Relaxed structures: P63/mmc Nb2GaC(0001) on P63mc GaN(10-10)

2 cells of Nb2GaC(0001) on 1 of GaN(10-10), with [11-20] along [1-210]; the film is strained by +1.8% and −4.3% in the plane and +1.2% along its normal. The learned potential PET-MAD placed the film on the substrate, for up to three pairs of terminations. DFT then relaxed up to 6 Å on each side of the interface, with the rest of the substrate held and the rest of the film rigid, and the same atoms of each slab alone.

The interface (4 C, 18 Ga, 14 N and 8 Nb atoms), relaxed in r2SCAN+rVV10:
44
Lattice="3.1824 0 0 0 5.1828 0 0 0 44.8" pbc="T T F"
N 0.001 3.224 6.883
Ga 3.181 5.015 7.146
Ga 1.593 2.605 7.687
N 1.591 0.658 7.761
N 1.592 3.223 9.607
Ga 1.59 5.163 9.661
N 3.181 0.646 10.525
Ga 0.001 2.606 10.515
Ga 0 0 12.364
N 0 3.23 12.364
N 1.591 0.639 13.282
Ga 1.591 2.591 13.282
Ga 1.591 0 15.12
N 1.591 3.23 15.12
N 0 0.639 16.038
Ga 0 2.591 16.038
Ga 0 0 17.876
N 0 3.23 17.876
N 1.591 0.639 18.794
Ga 1.591 2.591 18.794
N 1.591 3.23 20.631
Ga 1.591 5.181 20.629
N 0 0.639 21.543
Ga 0 2.583 21.538
Ga 0 0.004 23.384
N 0 3.246 23.37
N 1.591 0.646 24.272
Ga 1.591 2.638 24.339
Nb 1.591 0.646 26.359
Nb 0 3.281 26.611
C 0 1.502 27.684
C 1.591 4.147 27.767
Nb 1.591 2.356 28.962
Nb 0 4.979 28.963
Ga 1.59 0.608 31.154
Ga 3.182 3.199 31.154
Nb 1.593 2.366 33.336
Nb 0.001 4.957 33.336
C 0 1.518 34.584
C 1.591 4.11 34.584
Nb 1.594 0.671 35.824
Nb 0.002 3.262 35.824
Ga 1.595 2.414 37.949
Ga 0.004 5.006 37.949

The strained slab of P63/mmc Nb2GaC(0001) alone (4 C, 4 Ga and 8 Nb atoms), relaxed in r2SCAN+rVV10:
16
Lattice="3.1824 0 0 0 5.1828 0 0 0 25.6" pbc="T T F"
Nb 1.585 0.701 7.061
Nb 3.176 3.292 7.06
C 3.176 1.531 8.246
C 1.585 4.122 8.245
Nb 1.585 2.366 9.513
Nb 3.176 4.958 9.513
Ga 1.584 0.603 11.706
Ga 3.175 3.195 11.706
Nb 1.586 2.361 13.888
Nb 3.178 4.953 13.888
C 3.176 1.514 15.137
C 1.585 4.105 15.137
Nb 1.587 0.666 16.376
Nb 3.179 3.258 16.376
Ga 1.589 2.41 18.502
Ga 3.18 5.001 18.502
